Relaxed structures from a DFT study of an O vacancy holding one H in amorphous In-Ga-Zn oxide (In:Ga:Zn = 4:1:1)

They can include metastable forms and reference structures, such as a clean host or a free molecule. Learned potentials proposed many of the starting structures, and made any amorphous part.

A periodic cell (Ga12HIn48O101Zn12, charge +1), relaxed in r2SCAN:
174
Lattice="13.2307 0 0 0 13.2307 0 0 0 13.2307" pbc="T T T"
Ga 2.606 9.895 0.092
O 0.792 9.643 0.196
In 8.065 0.296 0.262
O 6.346 12.39 0.331
In 7.227 8.753 0.395
Ga 10.943 2.825 0.51
O 11.058 4.611 0.451
O 3.531 2.083 0.625
In 9.469 5.964 0.675
Ga 12.72 8.308 0.819
In 12.928 11.324 0.917
In 7.14 3.709 1.139
In 4.649 5.918 1.109
O 11.509 9.744 1.089
O 8.702 10.068 1.074
O 1.048 12.954 1.184
O 11.122 7.113 1.392
O 11.395 12.787 1.357
In 1.985 3.38 1.466
O 3.69 12.9 1.515
Zn 5.104 11.579 1.601
O 3.363 10.331 1.68
O 0.427 5.078 1.904
O 8.307 7.445 1.854
O 6.137 9.885 2.039
Ga 4.612 1.138 2.123
In 12.786 1.052 2.082
O 6.223 2.151 2.239
O 3.28 4.762 2.225
O 3.584 7.337 2.231
O 10.995 2.316 2.287
O 8.704 4.57 2.25
In 10.021 8.781 2.283
Zn 1.898 6.366 2.449
O 0.411 7.718 2.381
O 8.37 13.057 2.417
O 6.044 5.171 2.541
Zn 2.253 11.785 2.557
In 7.685 11.036 2.824
O 0.894 2.385 2.98
In 4.479 8.998 2.964
O 0.405 10.846 3.033
In 10.344 12.488 3.125
In 12.102 6.237 3.158
O 5.627 12.917 3.273
O 3.737 2.177 3.367
In 7.572 6.356 3.471
O 9.648 10.496 3.604
In 10.062 3.555 3.691
In 4.805 3.911 3.724
In 7.171 1.107 3.934
O 11.374 8.222 3.867
O 12.117 0.131 3.971
In 0.069 9.054 3.991
O 10.442 5.499 4.226
O 1.948 12.669 4.238
O 5.889 7.879 4.29
O 3.821 10.309 4.402
In 2.347 1.366 4.57
Zn 0.122 3.587 4.607
O 8.592 2.483 4.68
O 0.201 5.552 4.696
O 8.609 7.864 4.829
O 6.918 10.86 4.866
In 0.157 11.947 4.937
O 9.566 12.997 5.027
O 5.997 2.736 5.093
Zn 4.623 6.816 5.136
In 5.034 11.967 5.082
O 3.966 5.12 5.158
O 1.502 8.07 5.16
O 11.569 2.939 5.324
O 7.532 5.324 5.256
In 10.343 9.27 5.405
O 12.261 10.221 5.611
O 1.269 2.561 5.746
In 11.161 0.889 5.766
Ga 7.587 3.577 5.849
In 7.091 8.956 5.76
O 6.661 0.147 5.925
O 3.817 0.34 5.962
In 9.36 6.173 6.053
Ga 0.929 6.533 6.078
In 2.878 9.452 6.058
In 8.26 12.083 6.309
O 1.484 10.926 6.605
O 10.631 7.635 6.713
O 3.792 7.693 6.665
O 8.837 10.074 6.687
In 5.309 1.647 6.798
O 12.559 12.847 6.762
O 4.382 10.92 6.924
O 9.38 4.257 6.979
Zn 3.647 4.803 6.984
O 1.659 5.122 7.153
In 2.741 12.398 7.375
In 11.225 3.408 7.467
Zn 12.855 10.817 7.505
O 10.249 1.509 7.555
O 3.845 2.971 7.582
O 6.944 3.409 7.615
In 1.665 2.848 7.725
O 0.34 7.255 7.72
O 6.362 8.677 7.775
O 8.189 6.298 8.109
O 12.861 2.436 8.343
O 1.945 0.839 8.366
In 11.693 7.749 8.402
O 8.864 12.258 8.365
O 12.091 5.165 8.495
In 4.668 7.374 8.492
Ga 8.227 4.483 8.585
O 11.458 9.878 8.644
Zn 9.488 10.371 8.566
In 12.983 0.425 8.725
Ga 0.73 5.584 8.741
O 5.369 1.009 8.79
O 4.331 5.382 8.759
In 5.069 10.602 8.829
Ga 7.555 7.773 8.937
Ga 9.738 0.562 9.034
Zn 5.424 3.574 9.018
O 0.322 11.751 9.213
O 3.423 11.958 9.353
Zn 6.918 0.12 9.489
O 1.51 3.863 9.614
O 8.795 8.885 9.631
O 4.077 8.97 9.683
O 9.693 4.008 9.788
In 3.499 0.974 9.876
O 11.265 0.319 10.048
O 8.349 1.253 10.022
O 6.335 11.617 10.047
Ga 11.166 5.067 10.125
O 1.67 6.405 10.101
O 7.038 4.225 10.167
O 10.91 6.927 10.207
O 6.258 7.191 10.2
Zn 2.003 11.071 10.305
O 0.839 9.547 10.378
O 4.186 3.024 10.539
In 12.28 10.611 10.544
In 3.099 4.872 10.583
Ga 9.766 8.155 11.056
O 1.719 1.075 11.229
In 0.546 2.777 11.293
In 8.472 2.925 11.294
O 12.334 4.306 11.276
In 1.31 7.915 11.409
In 4.851 8.241 11.527
H 4.006 6.006 11.625
O 10.748 9.583 11.565
O 4.439 0.453 11.72
In 6.839 5.735 11.691
In 5.314 11.754 11.88
O 12.464 11.883 12.15
In 11.169 0.267 12.209
O 3.012 11.325 12.155
O 8.638 7.394 12.298
O 5.898 9.792 12.323
In 4.993 2.439 12.374
O 3.037 8.286 12.512
O 9.412 12.373 12.453
O 13.088 7.168 12.638
O 9.71 1.882 12.748
O 1.545 4.04 12.693
O 8.304 4.622 12.703
O 7.048 2.065 12.76
In 2.571 0.184 12.974
O 5.527 4.42 13.044
Zn 10.057 10.663 13.008
O 12.467 1.899 13.055
In 12.985 5.184 13.132
O 5.892 7.125 13.097

A periodic cell (Ga12HIn48O101Zn12, charge +1), relaxed in HSE06:
174
Lattice="13.2307 0 0 0 13.2307 0 0 0 13.2307" pbc="T T T"
Ga 2.623 9.91 0.091
O 0.817 9.667 0.235
In 8.052 0.302 0.28
O 6.333 12.41 0.341
O 11.037 4.599 0.394
In 7.24 8.74 0.392
Ga 10.934 2.816 0.496
O 3.547 2.099 0.629
In 9.466 5.95 0.681
Ga 12.759 8.312 0.832
In 12.917 11.326 0.915
In 7.133 3.708 1.139
In 4.662 5.92 1.116
O 11.528 9.723 1.081
O 8.717 10.039 1.068
O 1.034 12.953 1.163
O 11.132 7.088 1.394
O 11.396 12.772 1.392
In 1.992 3.383 1.5
O 3.678 12.928 1.527
Zn 5.108 11.612 1.637
O 3.383 10.349 1.68
O 0.4 5.097 1.938
O 8.315 7.432 1.858
O 6.153 9.895 2.038
In 12.771 1.043 2.083
Ga 4.607 1.164 2.124
O 6.235 2.143 2.238
O 8.701 4.556 2.238
O 3.276 4.784 2.221
O 3.606 7.354 2.214
O 11.009 2.337 2.276
In 10.043 8.764 2.26
Zn 1.905 6.38 2.435
O 0.42 7.73 2.402
O 8.36 13.028 2.432
O 6.042 5.165 2.548
Zn 2.233 11.801 2.547
In 7.713 11.001 2.823
O 0.892 2.365 2.965
In 4.497 9.012 2.95
O 0.398 10.845 3.046
In 10.339 12.474 3.14
In 12.11 6.238 3.169
O 5.6 12.937 3.292
O 3.735 2.207 3.368
In 7.566 6.36 3.472
O 9.66 10.477 3.589
In 10.05 3.543 3.681
In 4.807 3.925 3.738
In 7.154 1.101 3.932
O 11.376 8.22 3.86
O 12.107 0.127 3.978
In 0.06 9.06 3.998
O 10.461 5.468 4.221
O 1.92 12.686 4.235
O 5.902 7.88 4.274
O 3.854 10.294 4.416
In 2.343 1.369 4.547
Zn 0.121 3.594 4.634
O 8.581 2.473 4.662
O 0.177 5.566 4.732
O 8.613 7.843 4.83
O 6.928 10.851 4.86
In 0.144 11.947 4.933
O 9.58 12.978 5.037
O 5.993 2.732 5.1
In 5.049 11.96 5.09
O 4.011 5.142 5.161
O 7.566 5.302 5.235
Zn 4.617 6.858 5.15
O 1.468 8.098 5.2
O 11.572 2.913 5.321
In 10.345 9.253 5.395
O 12.251 10.224 5.604
O 1.345 2.612 5.73
In 7.111 8.948 5.741
In 11.162 0.875 5.769
Ga 7.591 3.565 5.846
O 6.662 0.136 5.918
O 3.811 0.332 5.948
In 9.377 6.148 6.037
Ga 0.903 6.55 6.102
In 2.868 9.476 6.052
In 8.264 12.079 6.302
O 1.488 10.945 6.609
O 10.622 7.622 6.703
O 3.779 7.732 6.664
O 8.849 10.077 6.663
In 5.288 1.636 6.782
O 12.562 12.844 6.759
O 4.378 10.939 6.937
O 9.402 4.246 6.979
Zn 3.625 4.801 6.968
O 1.654 5.14 7.166
In 11.237 3.393 7.447
In 2.734 12.419 7.365
Zn 12.845 10.823 7.504
O 10.263 1.5 7.553
O 3.852 2.978 7.581
O 6.969 3.401 7.614
In 1.67 2.84 7.725
O 0.29 7.238 7.743
O 6.395 8.599 7.723
O 8.224 6.269 8.117
O 12.875 2.415 8.283
O 8.862 12.256 8.35
O 1.945 0.842 8.375
In 11.652 7.742 8.401
O 12.086 5.122 8.503
In 4.695 7.4 8.46
Ga 8.251 4.466 8.589
O 11.458 9.863 8.646
Zn 9.481 10.357 8.553
In 12.965 0.424 8.719
O 4.355 5.412 8.723
Ga 0.708 5.571 8.748
O 5.339 0.98 8.757
Ga 7.564 7.736 8.921
In 5.01 10.661 8.852
Ga 9.723 0.564 9.025
Zn 5.444 3.577 8.996
O 0.282 11.757 9.236
O 3.377 11.973 9.347
Zn 6.898 0.138 9.491
O 1.521 3.852 9.618
O 8.795 8.856 9.613
O 4.126 8.974 9.668
O 9.689 4.001 9.818
In 3.496 0.984 9.883
O 11.252 0.35 10.04
O 8.34 1.258 10.016
Ga 11.171 5.048 10.134
O 1.67 6.399 10.086
O 6.294 11.638 10.059
O 7.044 4.223 10.17
O 10.907 6.912 10.201
O 6.266 7.182 10.2
Zn 1.969 11.107 10.333
O 0.839 9.558 10.434
O 4.205 3.027 10.525
In 3.139 4.89 10.49
In 12.269 10.582 10.55
Ga 9.755 8.139 11.049
O 1.735 1.097 11.252
In 0.566 2.793 11.333
In 8.457 2.922 11.304
O 12.374 4.329 11.273
In 1.339 7.897 11.396
In 4.887 8.266 11.515
O 10.72 9.577 11.544
H 3.978 5.963 11.636
O 4.442 0.465 11.716
In 6.829 5.726 11.691
In 5.318 11.764 11.905
In 11.143 0.271 12.186
O 3.027 11.349 12.166
O 12.38 11.85 12.161
O 8.644 7.388 12.305
O 5.926 9.801 12.326
In 4.986 2.454 12.369
O 3.061 8.326 12.469
O 9.397 12.391 12.482
O 8.282 4.626 12.708
O 13.159 7.165 12.672
O 9.682 1.883 12.756
O 7.033 2.066 12.764
O 1.483 4.005 12.78
In 2.585 0.201 12.986
O 12.428 1.869 13.027
Zn 10.059 10.669 12.994
O 5.526 4.425 13.055
O 5.889 7.126 13.085
In 12.969 5.19 13.164

A periodic cell (Ga12HIn48O101Zn12, charge -1), relaxed in r2SCAN:
174
Lattice="13.2307 0 0 0 13.2307 0 0 0 13.2307" pbc="T T T"
O 10.946 4.614 0.229
In 8.116 0.331 0.265
O 0.919 9.597 0.324
O 6.409 12.406 0.306
In 7.258 8.737 0.373
Ga 10.941 2.838 0.491
O 3.422 2.113 0.575
In 9.392 5.97 0.642
Ga 12.774 8.273 0.839
In 13 11.291 0.947
In 7.058 3.769 1.122
In 4.407 6.004 1.085
O 11.571 9.711 1.107
O 8.72 10.081 1.104
O 1.084 12.957 1.226
In 1.862 3.422 1.428
O 11.124 7.069 1.38
O 11.455 12.76 1.391
O 3.426 10.356 1.64
Zn 5.176 11.632 1.602
O 3.751 12.945 1.566
O 0.295 4.986 1.839
O 8.304 7.428 1.919
Ga 4.49 1.311 1.984
O 6.184 9.871 2.044
In 12.812 1.04 2.126
O 6.174 2.113 2.192
O 8.738 4.454 2.154
O 11.081 2.371 2.271
O 3.159 4.76 2.257
In 10.022 8.767 2.261
O 0.425 7.642 2.417
O 8.461 13.104 2.41
O 5.981 5.219 2.501
Zn 2.322 11.768 2.601
Zn 1.832 6.224 2.823
O 3.61 7.257 2.775
In 7.659 11.082 2.899
O 0.912 2.39 3.018
In 4.513 9.078 2.976
In 12.095 6.209 3.125
O 0.454 10.832 3.074
In 10.375 12.449 3.151
O 5.901 12.634 3.298
O 3.754 2.185 3.399
In 7.39 6.493 3.531
O 9.645 10.475 3.621
In 10.038 3.545 3.653
In 4.799 3.943 3.702
In 7.158 1.081 3.887
O 11.367 8.206 3.86
O 12.133 0.128 4.002
In 0.065 9.033 3.991
O 1.936 12.723 4.232
O 10.558 5.422 4.267
O 5.887 7.895 4.377
O 3.81 10.396 4.398
In 2.394 1.388 4.646
Zn 0.152 3.573 4.625
O 0.441 5.571 4.565
O 8.634 2.407 4.655
Zn 4.297 6.919 4.88
O 8.604 7.839 4.909
O 6.013 2.728 5.033
O 3.831 5.13 5.037
O 6.975 10.793 5.004
In 0.187 11.946 4.97
In 5.126 11.95 5.144
O 9.635 12.924 5.08
O 7.657 5.243 5.153
O 1.508 8.09 5.175
O 11.622 2.932 5.386
In 10.351 9.243 5.419
O 12.282 10.208 5.622
In 11.179 0.883 5.8
O 1.266 2.549 5.823
Ga 7.623 3.525 5.796
O 6.726 0.161 5.943
In 7.09 8.902 5.884
O 3.896 0.353 5.963
In 9.398 6.139 6.047
Ga 1.011 6.526 6.092
In 2.896 9.494 6.059
In 8.303 12.045 6.359
O 3.806 7.751 6.624
O 1.518 10.969 6.614
O 10.727 7.572 6.679
In 5.405 1.687 6.845
O 8.909 10.034 6.752
O 12.582 12.84 6.803
Zn 3.737 4.809 6.87
O 9.44 4.258 7.015
O 4.433 10.921 6.96
O 1.721 5.123 7.168
In 2.835 12.404 7.391
O 7.005 3.296 7.536
In 11.291 3.4 7.53
Zn 12.881 10.787 7.523
O 10.316 1.511 7.611
O 3.882 2.982 7.583
O 0.417 7.251 7.733
In 1.723 2.882 7.796
O 6.364 8.741 7.882
O 8.159 6.293 8.125
O 4.746 5.447 8.331
O 1.977 0.829 8.355
In 11.745 7.691 8.4
O 8.965 12.23 8.393
O 12.156 5.189 8.507
In 4.614 7.409 8.53
O 12.915 2.427 8.551
Ga 8.189 4.454 8.552
Zn 9.567 10.33 8.614
O 11.54 9.812 8.681
In 13.05 0.368 8.771
O 5.35 0.932 8.793
Ga 0.865 5.618 8.802
In 5.137 10.549 8.874
Ga 7.524 7.741 9.036
Ga 9.786 0.546 9.081
Zn 5.268 3.719 9.082
O 0.377 11.668 9.238
O 3.466 11.933 9.373
Zn 6.927 0.159 9.532
O 1.575 3.937 9.658
O 8.826 8.85 9.65
O 4.039 8.982 9.749
O 9.678 4.029 9.8
In 3.5 0.95 9.899
O 11.322 0.315 10.087
O 8.388 1.247 10.054
O 6.996 4.132 10.099
Ga 11.153 5.087 10.107
O 1.851 6.458 10.123
O 6.381 11.634 10.065
O 10.926 6.935 10.219
O 6.231 7.298 10.304
Zn 2.097 10.966 10.3
O 4.078 2.994 10.569
O 0.968 9.45 10.557
In 12.41 10.512 10.609
H 4.662 5.48 10.83
In 0.468 2.74 11.146
In 2.94 4.871 11.122
Ga 9.811 8.18 11.084
O 1.675 1.049 11.2
O 12.365 4.338 11.214
In 8.459 2.974 11.306
In 6.459 5.621 11.621
In 1.617 7.847 11.65
O 10.774 9.639 11.554
O 4.44 0.439 11.751
In 4.61 8.264 11.757
In 5.349 11.743 11.889
In 11.232 0.233 12.24
O 3.022 11.399 12.169
O 12.56 11.86 12.181
In 4.994 2.405 12.339
O 5.905 9.778 12.319
O 8.779 7.546 12.441
O 9.465 12.378 12.478
O 1.498 4.002 12.607
O 8.104 4.734 12.637
O 3.143 6.542 12.604
O 13.126 7.198 12.611
O 7.044 2.086 12.749
O 9.696 1.883 12.755
In 2.535 0.164 12.964
O 12.463 1.907 13.023
Zn 10.057 10.648 13.027
O 5.352 4.351 13.127
In 12.914 5.215 13.072
O 5.86 7.132 13.186
Ga 2.743 9.851 13.229

A periodic cell (Ga12HIn48O101Zn12, charge -1), relaxed in HSE06:
174
Lattice="13.2307 0 0 0 13.2307 0 0 0 13.2307" pbc="T T T"
Ga 2.75 9.863 0.011
O 10.953 4.615 0.209
In 8.108 0.332 0.273
O 6.406 12.409 0.307
In 7.267 8.727 0.373
O 0.931 9.628 0.359
Ga 10.936 2.838 0.471
O 3.423 2.138 0.568
In 9.394 5.954 0.643
Ga 12.8 8.29 0.857
In 12.986 11.3 0.942
In 7.058 3.762 1.113
In 4.424 6.007 1.072
O 11.581 9.705 1.112
O 8.729 10.053 1.097
O 1.076 12.955 1.212
In 1.864 3.453 1.443
O 11.129 7.058 1.391
O 11.464 12.756 1.419
O 3.445 10.384 1.649
Zn 5.182 11.664 1.628
O 3.753 12.984 1.586
O 0.301 5.015 1.833
O 8.312 7.407 1.93
Ga 4.479 1.359 1.975
In 12.808 1.028 2.146
O 8.763 4.397 2.096
O 6.201 9.873 2.055
O 6.18 2.102 2.185
O 11.106 2.381 2.247
O 3.165 4.79 2.246
In 10.033 8.756 2.247
O 0.427 7.658 2.439
O 8.46 13.086 2.41
O 5.993 5.214 2.504
Zn 2.301 11.786 2.591
Zn 1.847 6.264 2.784
O 3.638 7.284 2.756
In 7.667 11.07 2.912
O 0.91 2.389 2.984
In 4.525 9.1 2.975
In 12.101 6.213 3.129
O 0.45 10.829 3.094
In 10.371 12.438 3.155
O 5.926 12.61 3.325
O 3.749 2.229 3.392
In 7.366 6.523 3.542
In 10.031 3.532 3.618
O 9.643 10.468 3.609
In 4.808 3.965 3.713
In 7.149 1.074 3.884
O 11.366 8.21 3.857
O 12.126 0.114 4.009
In 0.059 9.038 4.009
O 10.57 5.392 4.244
O 1.913 12.743 4.227
O 5.9 7.911 4.387
O 3.842 10.388 4.423
In 2.426 1.382 4.638
O 8.621 2.411 4.619
Zn 0.161 3.567 4.632
O 0.409 5.578 4.59
Zn 4.302 6.951 4.897
O 8.602 7.831 4.924
O 6.008 2.721 5.027
O 3.879 5.155 5.048
O 6.991 10.789 5.026
In 0.184 11.944 4.971
O 7.684 5.231 5.115
O 9.639 12.921 5.078
O 1.483 8.104 5.213
In 5.151 11.942 5.168
O 11.629 2.902 5.369
In 10.355 9.229 5.415
O 12.28 10.207 5.623
In 11.18 0.868 5.801
O 1.344 2.584 5.795
Ga 7.62 3.521 5.773
O 6.734 0.16 5.947
In 7.111 8.905 5.894
O 3.906 0.346 5.959
In 9.413 6.119 6.018
Ga 0.978 6.528 6.11
In 2.888 9.512 6.06
In 8.317 12.048 6.356
O 3.812 7.793 6.629
O 1.531 10.989 6.622
O 10.717 7.557 6.673
O 8.934 10.042 6.737
In 5.407 1.694 6.848
O 12.577 12.828 6.798
Zn 3.704 4.807 6.873
O 9.454 4.264 7.009
O 4.435 10.935 6.98
O 1.704 5.125 7.182
In 2.848 12.418 7.396
O 7.021 3.291 7.511
In 11.29 3.389 7.486
Zn 12.877 10.79 7.527
O 10.303 1.507 7.591
O 3.883 2.984 7.586
In 1.722 2.866 7.791
O 0.373 7.22 7.754
O 6.387 8.723 7.875
O 8.154 6.275 8.117
O 4.726 5.468 8.321
O 1.98 0.823 8.37
O 12.917 2.4 8.42
In 11.713 7.679 8.399
O 8.969 12.227 8.382
Ga 8.189 4.444 8.543
O 12.14 5.144 8.51
In 4.652 7.422 8.506
Zn 9.568 10.316 8.608
O 11.547 9.792 8.686
In 13.035 0.371 8.752
O 5.322 0.914 8.776
Ga 0.828 5.582 8.814
In 5.105 10.56 8.892
Ga 7.534 7.717 9.034
Ga 9.77 0.555 9.064
Zn 5.239 3.751 9.093
O 0.341 11.681 9.258
O 3.444 11.932 9.376
Zn 6.901 0.165 9.536
O 8.837 8.822 9.644
O 1.55 3.896 9.667
O 4.073 8.96 9.749
O 9.656 4.029 9.816
In 3.496 0.951 9.913
O 8.376 1.244 10.046
O 11.313 0.357 10.068
O 6.984 4.123 10.091
Ga 11.15 5.059 10.107
O 6.346 11.639 10.073
O 1.78 6.418 10.158
O 10.925 6.914 10.212
O 6.247 7.277 10.306
Zn 2.07 11.004 10.331
O 4.066 2.99 10.578
O 0.972 9.467 10.598
In 12.404 10.491 10.615
H 4.647 5.46 10.813
In 2.918 4.871 11.119
Ga 9.815 8.16 11.085
O 1.69 1.057 11.233
In 0.484 2.739 11.218
O 12.379 4.339 11.216
In 8.442 2.969 11.303
O 10.762 9.63 11.541
In 6.455 5.61 11.615
In 1.634 7.845 11.646
O 4.448 0.443 11.753
In 4.621 8.268 11.763
In 5.352 11.738 11.906
In 11.212 0.241 12.207
O 3.035 11.417 12.191
O 12.494 11.841 12.185
In 4.992 2.412 12.333
O 5.913 9.773 12.33
O 8.8 7.54 12.457
O 9.463 12.394 12.499
O 1.492 4.018 12.632
O 8.094 4.734 12.626
O 3.165 6.535 12.588
O 13.165 7.211 12.644
O 7.033 2.081 12.746
O 9.677 1.889 12.753
In 2.555 0.173 12.982
O 12.436 1.897 12.972
Zn 10.054 10.65 13.015
O 5.363 4.348 13.128
In 12.905 5.237 13.074
O 5.868 7.131 13.18

A periodic cell (Ga12HIn48O101Zn12, charge +1), relaxed in r2SCAN:
174
Lattice="13.2307 0 0 0 13.2307 0 0 0 13.2307" pbc="T T T"
Ga 2.596 9.85 0.094
O 10.959 4.587 0.244
O 0.784 9.61 0.212
In 8.09 0.29 0.274
O 6.355 12.404 0.324
In 7.192 8.739 0.424
Ga 10.92 2.815 0.518
O 3.572 2.027 0.639
In 9.445 5.94 0.724
Ga 12.727 8.272 0.847
In 12.926 11.302 0.936
O 11.514 9.71 1.118
O 8.694 10.043 1.08
In 7.189 3.681 1.247
O 1.041 12.942 1.185
In 4.55 6.062 1.29
O 11.091 7.078 1.419
O 11.391 12.77 1.381
In 2.017 3.308 1.498
O 3.678 12.854 1.538
Zn 5.114 11.578 1.584
O 3.359 10.271 1.682
O 8.271 7.429 1.869
O 0.269 4.988 1.982
O 6.138 9.909 2.044
In 12.781 1.047 2.083
Ga 4.609 1.101 2.152
O 3.205 4.792 2.248
O 6.196 2.199 2.328
O 11.018 2.351 2.299
O 8.761 4.557 2.322
In 10.01 8.763 2.299
O 0.415 7.679 2.405
O 8.38 13.062 2.434
O 6.046 5.144 2.492
Zn 2.261 11.756 2.592
Zn 1.776 6.191 2.812
O 3.594 7.247 2.821
In 7.701 11.037 2.837
O 0.902 2.352 3.009
In 4.498 9.075 3.021
O 0.407 10.849 3.04
In 12.092 6.23 3.181
In 10.355 12.474 3.153
O 3.705 2.182 3.346
O 5.639 12.946 3.271
In 7.497 6.413 3.529
O 9.649 10.485 3.615
In 4.871 3.84 3.741
In 10.102 3.551 3.752
O 11.363 8.213 3.885
O 12.11 0.14 3.991
In 7.211 1.095 3.972
In 0.052 9.058 3.983
O 1.928 12.683 4.25
O 5.908 7.866 4.295
O 10.562 5.457 4.351
O 3.786 10.409 4.396
In 2.342 1.371 4.596
Zn 0.171 3.608 4.583
O 0.46 5.604 4.586
O 8.644 2.455 4.734
Zn 4.337 6.864 4.84
O 8.618 7.859 4.849
O 6.913 10.849 4.861
In 0.15 11.954 4.958
O 6.046 2.711 5.141
O 4.029 5.066 5.132
In 5.051 11.998 5.093
O 9.569 12.982 5.052
O 7.606 5.279 5.245
O 1.487 8.13 5.173
O 11.632 2.938 5.352
In 10.341 9.27 5.428
O 12.25 10.233 5.618
In 11.157 0.891 5.79
O 1.319 2.622 5.765
In 7.072 8.94 5.761
O 6.679 0.132 5.927
Ga 7.636 3.558 5.9
O 3.828 0.361 5.955
In 9.38 6.171 6.081
Ga 1.011 6.567 6.093
In 2.869 9.5 6.052
In 8.262 12.067 6.33
O 3.772 7.703 6.549
O 1.473 10.955 6.622
O 10.637 7.645 6.737
O 8.829 10.071 6.711
In 5.335 1.629 6.838
O 12.552 12.855 6.79
Zn 3.707 4.786 6.948
O 4.391 10.93 6.921
O 9.419 4.258 7.031
O 1.717 5.149 7.159
In 2.761 12.41 7.371
In 11.281 3.412 7.485
Zn 12.842 10.828 7.523
O 10.264 1.53 7.583
O 3.899 2.969 7.622
In 1.707 2.857 7.75
O 6.991 3.398 7.67
O 0.356 7.256 7.716
O 6.348 8.684 7.763
O 8.2 6.306 8.125
O 1.957 0.836 8.366
O 12.9 2.441 8.397
In 4.629 7.417 8.395
In 11.715 7.745 8.416
O 8.84 12.283 8.399
O 12.119 5.173 8.507
Ga 8.276 4.497 8.627
Zn 9.484 10.378 8.59
O 5.37 0.784 8.731
O 4.399 5.417 8.707
Ga 0.77 5.589 8.747
O 11.45 9.877 8.663
In 13 0.42 8.757
In 5.065 10.624 8.832
Ga 7.539 7.788 8.925
Zn 5.471 3.657 9.024
Ga 9.739 0.594 9.064
O 0.31 11.733 9.244
O 3.4 11.929 9.358
Zn 6.98 0.038 9.468
O 1.581 3.897 9.614
O 8.782 8.888 9.641
O 4.053 8.975 9.651
In 3.531 0.94 9.857
O 9.711 4.027 9.872
O 11.266 0.33 10.067
O 8.335 1.26 10.061
O 1.758 6.465 10.052
O 6.373 11.546 10.077
O 7.078 4.283 10.211
Ga 11.208 5.068 10.157
O 10.914 6.925 10.214
O 6.247 7.235 10.2
Zn 1.996 11.019 10.294
O 0.828 9.503 10.418
O 4.28 2.951 10.501
In 3.192 4.935 10.548
In 12.276 10.577 10.569
Ga 9.753 8.139 11.05
O 1.746 1.069 11.231
O 12.457 4.357 11.245
In 0.607 2.792 11.28
In 8.445 2.942 11.338
In 1.294 7.861 11.45
In 4.804 8.228 11.499
O 10.736 9.55 11.592
O 4.422 0.372 11.718
In 6.926 5.862 11.676
In 5.33 11.708 11.883
In 11.175 0.256 12.219
O 3.006 11.266 12.159
O 12.444 11.849 12.174
H 4.568 4.812 12.349
O 8.597 7.352 12.277
In 4.994 2.321 12.356
O 5.853 9.748 12.358
O 9.421 12.356 12.462
O 3.035 8.184 12.59
O 13.068 7.122 12.672
O 9.652 1.866 12.793
O 7.016 2.105 12.846
O 1.503 3.966 12.799
O 8.152 4.629 12.821
In 2.559 0.128 12.973
O 5.265 4.467 12.97
Zn 10.062 10.647 13.026
O 12.425 1.877 13.057
In 12.964 5.135 13.189
O 5.804 7.102 13.153
